Relaxed crystal structures

Ag3TeI (R3), relaxed in r2SCAN:
{"group": "R3", "cell": {"a": 7.234, "c": 8.948}, "sites": [["Ag", "9b", 0.0294, 0.2482, 0], ["Te", "3a", 0, 0, 0.2544], ["I", "3a", 0, 0, 0.6974]]}

Hg3Te2I2 (I213), relaxed in r2SCAN:
{"group": "I2_13", "cell": {"a": 10.14}, "sites": [["Hg", "12b", 0.3001, 0, 0.25], ["Te", "8a", 0.2649, 0.2649, 0.2649], ["I", "8a", 0.0047, 0.0047, 0.0047]]}

Hg3TeI4 (P1), relaxed in r2SCAN:
{"group": "P1", "cell": {"a": 7.952, "b": 7.84, "c": 6.421, "alpha": 66.72, "beta": 63.91, "gamma": 78.03}, "sites": [["Te", "1a", 0, 0, 0], ["I", "1a", 0.6688, 0.7497, 0.7311], ["I", "1a", 0.2645, 0.5718, 0.5185], ["I", "1a", 0.8457, 0.3735, 0.3276], ["I", "1a", 0.4653, 0.1691, 0.1339], ["Hg", "1a", 0.3483, 0.9118, 0.0038], ["Hg", "1a", 0.9786, 0.7029, 0.8941], ["Hg", "1a", 0.1297, 0.2324, 0.5166]]}

Hg3TeI4 (R3c), relaxed in r2SCAN:
{"group": "R3c", "cell": {"a": 12.6, "c": 15.709}, "sites": [["Hg", "18b", 0.1609, 0.1736, 0], ["Te", "6a", 0, 0, 0.1083], ["I", "6a", 0, 0, 0.8515], ["I", "18b", 0.6695, -0.018, 0.254]]}

AgAl3Te5 (P21), relaxed in r2SCAN:
{"group": "P2_1", "cell": {"a": 7.527, "b": 7.096, "c": 11.286, "beta": 109.69}, "sites": [["Al", "2a", 0.3547, 0.0125, 0], ["Ag", "2a", 0.9371, 0.0194, 0.1882], ["Al", "2a", 0.5196, 0, 0.392], ["Al", "2a", 0.1402, -0.0082, 0.6118], ["Te", "2a", 0.3392, 0.3783, 0.0238], ["Te", "2a", 0.9453, 0.4097, 0.1938], ["Te", "2a", 0.5262, 0.3793, 0.3962], ["Te", "2a", 0.1356, 0.3739, 0.5941], ["Te", "2a", 0.7185, 0.3588, 0.8063]]}

AgAl3Te5 (P1), no spin, relaxed in r2SCAN:
{"group": "P1", "cell": {"a": 7.534, "b": 7.088, "c": 11.306, "alpha": 89.91, "beta": 109.41, "gamma": 89.93}, "sites": [["Al", "1a", 0.333, 0, 0], ["Ag", "1a", 0.91, 0.0255, 0.1897], ["Al", "1a", 0.4898, 0.0251, 0.3902], ["Al", "1a", 0.1133, -0.001, 0.5999], ["Te", "1a", 0.3248, 0.3806, -0.0003], ["Te", "1a", 0.9303, 0.4157, 0.2044], ["Te", "1a", 0.4853, 0.3925, 0.3758], ["Te", "1a", 0.1023, 0.3815, 0.5956], ["Te", "1a", 0.7363, 0.3635, 0.8151], ["Al", "1a", 0.6572, 0.5213, 0.0025], ["Al", "1a", 0.8184, 0.4961, 0.391], ["Ag", "1a", 0.4718, 0.5217, 0.605], ["Al", "1a", 0.0463, 0.5061, 0.8044], ["Te", "1a", 0.6426, 0.8871, -0.027], ["Te", "1a", 0.2556, 0.8676, 0.192], ["Te", "1a", 0.8302, 0.8798, 0.4036], ["Te", "1a", 0.4458, 0.9136, 0.6], ["Te", "1a", 0.0376, 0.8845, 0.8018]]}

AgAl3Te5 (C2), relaxed in r2SCAN:
{"group": "C2", "cell": {"a": 13.448, "b": 6.134, "c": 13.817, "beta": 91.63}, "sites": [["Al", "2a", 0, 0.0034, 0], ["Al", "4c", 0.198, 0.4709, 0.1056], ["Ag", "4c", 0.4, -0.0453, 0.2091], ["Al", "4c", 0.8011, -0.0308, 0.4006], ["Al", "2b", 0, 0.5, 0.5], ["Te", "4c", 0.852, 0.7286, 0.0471], ["Te", "4c", 0.0606, 0.1996, 0.1559], ["Te", "4c", 0.2355, 0.7122, 0.2562], ["Te", "4c", 0.4574, 0.2498, 0.3522], ["Te", "4c", 0.6461, 0.726, 0.449]]}
